Relaxed structures from a DFT study of these cases:
- solid Ga(PMe3)ClH2; molecular crystal, 2 formula units per primitive cell
- gaseous Ga(PMe3)ClH2; 2 formula units per primitive cell

They can include metastable forms, forms that only their symmetry keeps from distorting, and reference structures, such as a clean host or a free molecule. Many lattices were held, and may come from another functional.

The crystal (GaC3PH11Cl), relaxed in rev-vdW-DF2 with the lattice free:
{"group": "P2_1", "cell": {"a": 6.185, "b": 9.561, "c": 7.268, "beta": 114.94}, "sites": [["C", "2a", 0.2464, 0.5976, 0.2899], ["C", "2a", 0.2473, 0.9007, 0.2893], ["C", "2a", 0.3132, 0.2486, 0.6178], ["Cl", "2a", 0.3171, 0.2494, 0.1003], ["Ga", "2a", 0.296, 0.7481, 0.8644], ["H", "2a", 0.0521, 0.596, 0.1993], ["H", "2a", 0.053, 0.9027, 0.1987], ["H", "2a", 0.1866, 0.892, 0.7655], ["H", "2a", 0.1896, 0.6033, 0.7673], ["H", "2a", 0.2298, 0.342, 0.6487], ["H", "2a", 0.2302, 0.1548, 0.6482], ["H", "2a", 0.2859, 0.6029, 0.4526], ["H", "2a", 0.2868, 0.2489, 0.4582], ["H", "2a", 0.287, 0.8959, 0.4519], ["H", "2a", 0.3212, 0.501, 0.2579], ["H", "2a", 0.3226, 0.997, 0.2568], ["P", "2a", 0.3698, 0.7488, 0.2169]]}

A free molecule (3 C, 1 Cl, 1 Ga, 11 H and 1 P atoms), relaxed in rev-vdW-DF2:
17
pbc="F F F"
H 0.569 2.315 -0.367
H -1.16 2.009 -0.057
H -0.47 1.681 -1.688
H 2.401 0.061 -0.816
H 1.774 -1.607 -0.841
H 1.307 -0.46 -2.137
H -1.094 -2.106 -0.433
H -2.195 -0.745 -0.098
H -1.444 -0.91 -1.726
H 1.361 0.929 2.763
H 0.385 -1.667 2.725
Cl -1.792 0.635 2.652
C -0.276 1.653 -0.605
C 1.528 -0.559 -1.063
C -1.291 -1.045 -0.645
P 0.103 -0.038 -0.045
Ga 0.295 -0.146 2.381
